Relaxed point defects in Na7O2Cl3 (I4/mmm)

Each is one defect in a periodic cell, named by the atoms that it adds and removes. Nearby atoms may have rearranged, and its site needn't be the most stable one. Unless it was free, the lattice is the bulk crystal's, which may come from another functional.

Ca in place of one Na atom (CaCl15Na34O10, charge +1), relaxed in r2SCAN:
60
Lattice="8.8692 -4.4346 0 -4.4346 -8.8692 0 -2.2173 -2.2173 -11.5264" pbc="T T T"
Na -2.221 -11.091 -11.522
Cl 0.04 -8.891 -11.495
Cl -0.038 -4.415 -11.495
Cl 0.15 -13.302 -11.37
Cl -4.584 -8.876 -11.372
Cl 4.437 -8.87 -11.445
Ca 2.218 -13.305 -9.294
Na -4.408 -11.248 -9.308
O -2.218 -11.09 -9.267
O 2.217 -11.112 -9.267
Na -0.028 -10.927 -9.311
Na 4.46 -10.932 -9.288
Na -2.334 -8.862 -9.288
Na 2.16 -8.862 -9.326
Na 4.411 -6.808 -9.283
Na 0.001 -6.654 -9.327
O 2.215 -6.659 -9.278
O -2.213 -6.65 -9.275
O 6.652 -6.629 -9.267
Na -2.165 -4.445 -9.319
Na 2.33 -4.449 -9.301
Cl -4.563 -8.881 -7.25
Cl 4.56 -4.425 -7.251
Cl 0.048 -8.88 -7.201
Cl 4.433 -8.871 -7.21
Cl -0.046 -4.425 -7.201
Na -2.221 -11.091 -7.038
Na 2.199 -10.931 -6.995
Na 6.674 -6.802 -6.992
Na 2.162 -6.693 -7.045
Na -2.148 -6.608 -7.045
Na -0.011 -8.859 -4.482
Na 4.443 -8.904 -4.485
Na -4.472 -8.819 -4.501
Na 0.018 -4.459 -4.487
Na 4.464 -4.417 -4.499
Cl -2.205 -11.099 -4.34
Cl 2.215 -11.07 -4.303
Cl -2.211 -6.674 -4.339
Cl 6.645 -6.663 -4.307
Cl 2.211 -6.633 -4.339
Na -0.031 -11.084 -2.286
O -4.44 -8.877 -2.266
Na -2.224 -8.876 -2.279
Na 2.22 -8.867 -2.263
O 4.439 -8.864 -2.258
Na 0.04 -6.659 -2.276
Na 4.423 -6.643 -2.312
Na -2.215 -4.424 -2.279
Na 2.221 -4.433 -2.259
O 4.439 -4.425 -2.254
Na 6.651 -4.444 -2.256
Na 0.006 -2.229 -2.311
Na 4.443 -11.088 -2.191
O -0.002 -8.87 -2.235
O 0 -4.448 -2.247
Na 4.439 -8.747 -0.037
Na 4.414 -4.461 -0.014
Na 0.028 -4.417 -0.008
Na 0 -0.129 -0.038

One interstitial H atom (Cl15HNa35O10, charge +1), loosely relaxed in r2SCAN:
61
Lattice="8.8692 -4.4346 0 -4.4346 -8.8692 0 -2.2173 -2.2173 -11.5264" pbc="T T T"
Na -2.373 -11.351 -11.483
Na 2.362 -11.38 -11.454
Cl -0.038 -8.836 -11.524
Cl 0.124 -13.358 -11.384
Cl 4.508 -8.776 -11.412
Cl -0.154 -4.376 -11.417
Cl -4.687 -9.193 -11.291
H -6.118 -10.469 -9.885
Na 2.237 -8.804 -9.642
Na 0.025 -10.919 -9.485
Na -2.311 -8.877 -9.495
Na -0.003 -6.656 -9.41
O -2.242 -6.671 -9.305
O 2.21 -6.615 -9.318
Na 4.409 -6.639 -9.325
O 6.687 -6.608 -9.276
Na -2.214 -4.475 -9.255
O -2.14 -11.099 -9.231
O 2.222 -10.979 -9.225
Na 4.43 -11.06 -9.123
Na -4.291 -11.238 -9.041
Na 2.361 -4.43 -9.018
Na 2.093 -13.126 -8.901
Cl -4.475 -9.022 -7.246
Cl 4.523 -8.721 -7.219
Cl -0.19 -4.417 -7.197
Cl 0.006 -8.769 -7.133
Na 2.251 -6.845 -7.095
Na -2.037 -6.694 -7.076
Cl 4.476 -4.656 -7.146
Na -1.996 -10.813 -7.017
Na 2.134 -10.603 -7.031
Na 6.634 -6.702 -6.903
Na -4.369 -8.619 -4.606
Na 0.095 -4.7 -4.487
Na 4.205 -4.72 -4.455
Cl -2.196 -11.205 -4.366
Cl 2.314 -10.944 -4.36
Na 0.074 -8.65 -4.405
Na 4.319 -8.746 -4.396
Cl -2.181 -6.7 -4.352
Cl 2.167 -6.701 -4.356
Cl 6.467 -6.714 -4.262
Na 0.02 -11.097 -2.565
Na -0.027 -2.253 -2.613
Na 6.614 -4.468 -2.494
O -4.47 -8.904 -2.417
Na -2.231 -4.439 -2.406
Na 4.407 -11.112 -2.255
Na -2.242 -8.93 -2.284
O -0.029 -4.463 -2.251
O -0.016 -8.903 -2.184
O 4.414 -4.426 -2.24
O 4.443 -8.89 -2.144
Na 2.195 -4.421 -2.115
Na 2.215 -8.887 -2.041
Na 0.012 -6.678 -1.998
Na 4.455 -6.658 -1.943
Na 8.73 -4.65 -0.24
Na -0.071 -4.192 -0.026
Na 4.518 -4.103 -0.028

One interstitial H atom (Cl15HNa35O10, charge -1), relaxed in r2SCAN:
61
Lattice="8.8692 -4.4346 0 -4.4346 -8.8692 0 -2.2173 -2.2173 -11.5264" pbc="T T T"
Na -2.01 -11.013 -11.498
Na 2.044 -10.877 -11.522
Cl 4.415 -8.896 -11.517
Cl -0.034 -8.846 -11.522
Na -2.088 -6.509 -11.493
Na 4.434 -11.106 -9.535
Na 2.185 -4.449 -9.457
Na 2.252 -13.305 -9.437
Na -4.424 -11.099 -9.408
O 6.65 -6.655 -9.376
Na 4.421 -6.605 -9.368
O -2.176 -11.111 -9.289
O 2.183 -6.65 -9.304
O 2.253 -11.076 -9.239
Na -2.192 -8.882 -9.218
O -2.258 -6.643 -9.217
Na 2.229 -8.857 -9.058
Na -0.033 -6.648 -9.073
Na -2.262 -4.421 -9.11
Na 0.037 -11.117 -9
Cl -4.452 -9.25 -7.294
Cl -0.032 -8.854 -7.186
Cl 4.451 -8.417 -7.231
Cl 4.415 -4.458 -7.191
Cl 0.05 -4.423 -7.193
Na -2.423 -11.201 -7.063
Na 2.364 -6.498 -7.052
Na 6.617 -6.542 -7.104
Na 2.614 -11.172 -6.963
Na -2.575 -6.748 -6.95
H 4.44 -11.085 -5.776
Na 4.592 -9.272 -4.558
Na -4.423 -8.47 -4.56
Na 0.008 -4.574 -4.462
Na 4.36 -4.256 -4.479
Na -0.046 -8.902 -4.447
Cl 6.671 -6.671 -4.356
Cl -2.187 -11.128 -4.344
Cl 1.811 -11.097 -4.267
Cl 2.173 -6.573 -4.331
Cl -1.834 -6.669 -4.224
Na 4.442 -6.689 -2.546
Na 0.009 -2.18 -2.525
Na 2.221 -8.913 -2.415
O 4.437 -8.902 -2.282
O -4.432 -8.83 -2.305
Na 6.636 -4.426 -2.327
O 0.019 -8.867 -2.183
Na -2.195 -8.844 -2.22
Na 0.036 -6.63 -2.162
O 4.42 -4.48 -2.234
Na -2.2 -4.409 -2.156
O 0.019 -4.384 -2.209
Na 2.219 -4.427 -2.236
Na -0.006 -11.102 -2.096
Na 4.466 -11.084 -1.944
Na -0.034 -0.246 -0.061
Cl 2.25 -11.067 -0.004
Cl -2.208 -6.621 -0.002
Na 4.36 -4.68 -0.007
Cl 2.215 -2.207 -0.013

One interstitial H atom (Cl15HNa35O10, atomic moments summing to 0.6 μB), relaxed in r2SCAN:
61
Lattice="8.8692 -4.4346 0 -4.4346 -8.8692 0 -2.2173 -2.2173 -11.5264" pbc="T T T"
Na -2.045 -11.055 -11.518
Cl -4.414 -8.873 -11.522
Cl -0.036 -8.835 -11.517
Na 2.153 -6.822 -11.522
Na -2.066 -6.525 -11.508
Na 2.219 -13.301 -9.512
Na 4.428 -11.054 -9.496
Na -4.433 -11.085 -9.397
Na -2.211 -8.87 -9.364
Na 4.427 -6.629 -9.364
Na 2.193 -4.439 -9.407
O -2.209 -11.094 -9.284
O 2.22 -11.077 -9.277
O 2.208 -6.651 -9.276
O 6.65 -6.652 -9.329
O -2.239 -6.639 -9.263
Na -0.009 -6.646 -9.163
Na 0 -11.111 -9.082
Na 2.194 -8.86 -9.091
Na -2.233 -4.426 -9.091
Cl -4.452 -8.993 -7.205
Cl -0.098 -8.845 -7.189
Cl 4.422 -8.697 -7.188
Cl 4.473 -4.454 -7.182
Cl 0.038 -4.414 -7.189
Na 2.368 -11.272 -7.057
Na -2.397 -11.129 -7.054
Na 6.616 -6.51 -7.088
Na -2.276 -6.838 -7.049
Na 2.347 -6.509 -7.039
H 4.477 -11.044 -5.814
Na 4.668 -9.006 -4.469
Na -0.089 -8.935 -4.471
Na -4.383 -8.69 -4.468
Na -0.081 -4.57 -4.466
Na 4.406 -4.243 -4.472
Cl 6.666 -6.712 -4.357
Cl -2.167 -11.058 -4.344
Cl 2.099 -11.132 -4.333
Cl -2.102 -6.683 -4.306
Cl 2.175 -6.589 -4.331
Na 0.011 -2.213 -2.453
Na 2.225 -8.883 -2.424
Na 4.448 -6.656 -2.448
O -4.431 -8.863 -2.254
Na 2.216 -4.427 -2.289
O 0.019 -8.87 -2.229
O 4.437 -8.879 -2.245
Na 0.039 -6.645 -2.18
O 0.002 -4.417 -2.226
O 4.43 -4.446 -2.242
Na 6.645 -4.449 -2.238
Na 0.007 -11.092 -2.099
Na -2.201 -8.859 -2.143
Na -2.209 -4.413 -2.051
Na 4.441 -11.087 -1.99
Cl 2.225 -11.081 0.001
Na 4.238 -8.652 0
Cl 6.631 -6.656 -0.004
Cl 2.235 -2.21 -0.001
Na -0.023 -0.245 -0.027
